Relaxed structures: V3Mn4Si

In V3Mn4Si, one V atom in 12 (8-fold site) was replaced by Nb, Sn or W. All runs used one cell of 32 atoms, in which the atoms and the lattice relaxed.

Nb substituting for V (8-fold site) in V3Mn4Si (R-3m), 1 in 12, spin-polarized, relaxed in PBEsol:
{"group": "R-3m", "cell": {"a": 7.997, "c": 19.736}, "sites": [["Mn", "6c", 0, 0, 0.1253], ["Mn", "6c", 0, 0, 0.3745], ["Mn", "18h", 0.001, 0.5005, 0.1232], ["Mn", "18h", 0.0063, 0.5032, 0.3748], ["Nb", "3a", 0, 0, 0], ["Si", "3b", 0, 0, 0.5], ["Si", "9d", 0, 0.5, 0.5], ["V", "6c", 0, 0, 0.2467], ["V", "9e", 0, 0.5, 0], ["V", "18h", 0.0037, 0.5018, 0.2456]]}

Nb substituting for V (8-fold site) in V3Mn4Si (R-3m), 1 in 12, spin-polarized, relaxed in r2SCAN (doubtful):
{"group": "R-3m", "cell": {"a": 8.064, "c": 19.99}, "sites": [["Mn", "6c", 0, 0, 0.1254], ["Mn", "6c", 0, 0, 0.3746], ["Mn", "18h", 0.0011, 0.5005, 0.1236], ["Mn", "18h", 0.006, 0.503, 0.3749], ["Nb", "3a", 0, 0, 0], ["Si", "3b", 0, 0, 0.5], ["Si", "9d", 0, 0.5, 0.5], ["V", "6c", 0, 0, 0.2459], ["V", "9e", 0, 0.5, 0], ["V", "18h", 0.003, 0.5015, 0.245]]}

Sn substituting for V (8-fold site) in V3Mn4Si (R-3m), 1 in 12, spin-polarized, relaxed in PBEsol:
{"group": "R-3m", "cell": {"a": 8.018, "c": 19.723}, "sites": [["Mn", "6c", 0, 0, 0.1284], ["Mn", "6c", 0, 0, 0.3753], ["Mn", "18h", 0.0037, 0.5019, 0.1235], ["Mn", "18h", 0.0136, 0.5068, 0.3751], ["Si", "3b", 0, 0, 0.5], ["Si", "9d", 0, 0.5, 0.5], ["Sn", "3a", 0, 0, 0], ["V", "6c", 0, 0, 0.2467], ["V", "9e", 0, 0.5, 0], ["V", "18h", 0.0003, 0.5002, 0.2464]]}

Sn substituting for V (8-fold site) in V3Mn4Si (R-3m), 1 in 12, spin-polarized, relaxed in r2SCAN (doubtful):
{"group": "R-3m", "cell": {"a": 8.086, "c": 19.958}, "sites": [["Mn", "6c", 0, 0, 0.1283], ["Mn", "6c", 0, 0, 0.3753], ["Mn", "18h", 0.0034, 0.5017, 0.1239], ["Mn", "18h", 0.013, 0.5065, 0.3753], ["Si", "3b", 0, 0, 0.5], ["Si", "9d", 0, 0.5, 0.5], ["Sn", "3a", 0, 0, 0], ["V", "6c", 0, 0, 0.246], ["V", "9e", 0, 0.5, 0], ["V", "18h", 0.0007, 0.5004, 0.754]]}

W substituting for V (8-fold site) in V3Mn4Si (R-3m), 1 in 12, spin-polarized, relaxed in PBEsol:
{"group": "R-3m", "cell": {"a": 7.985, "c": 19.685}, "sites": [["Mn", "6c", 0, 0, 0.1247], ["Mn", "6c", 0, 0, 0.3744], ["Mn", "18h", 0.0005, 0.5002, 0.1232], ["Mn", "18h", 0.0039, 0.502, 0.3746], ["Si", "3b", 0, 0, 0.5], ["Si", "9d", 0, 0.5, 0.5], ["V", "6c", 0, 0, 0.2469], ["V", "9e", 0, 0.5, 0], ["V", "18h", 0.0026, 0.5013, 0.246], ["W", "3a", 0, 0, 0]]}

W substituting for V (8-fold site) in V3Mn4Si (R-3m), 1 in 12, spin-polarized, relaxed in r2SCAN (doubtful):
{"group": "R-3m", "cell": {"a": 8.036, "c": 19.905}, "sites": [["Mn", "6c", 0, 0, 0.1246], ["Mn", "6c", 0, 0, 0.3744], ["Mn", "18h", 0.0006, 0.5003, 0.1235], ["Mn", "18h", 0.0035, 0.5018, 0.3746], ["Si", "3b", 0, 0, 0.5], ["Si", "9d", 0, 0.5, 0.5], ["V", "6c", 0, 0, 0.246], ["V", "9e", 0, 0.5, 0], ["V", "18h", 0.0019, 0.501, 0.2455], ["W", "3a", 0, 0, 0]]}
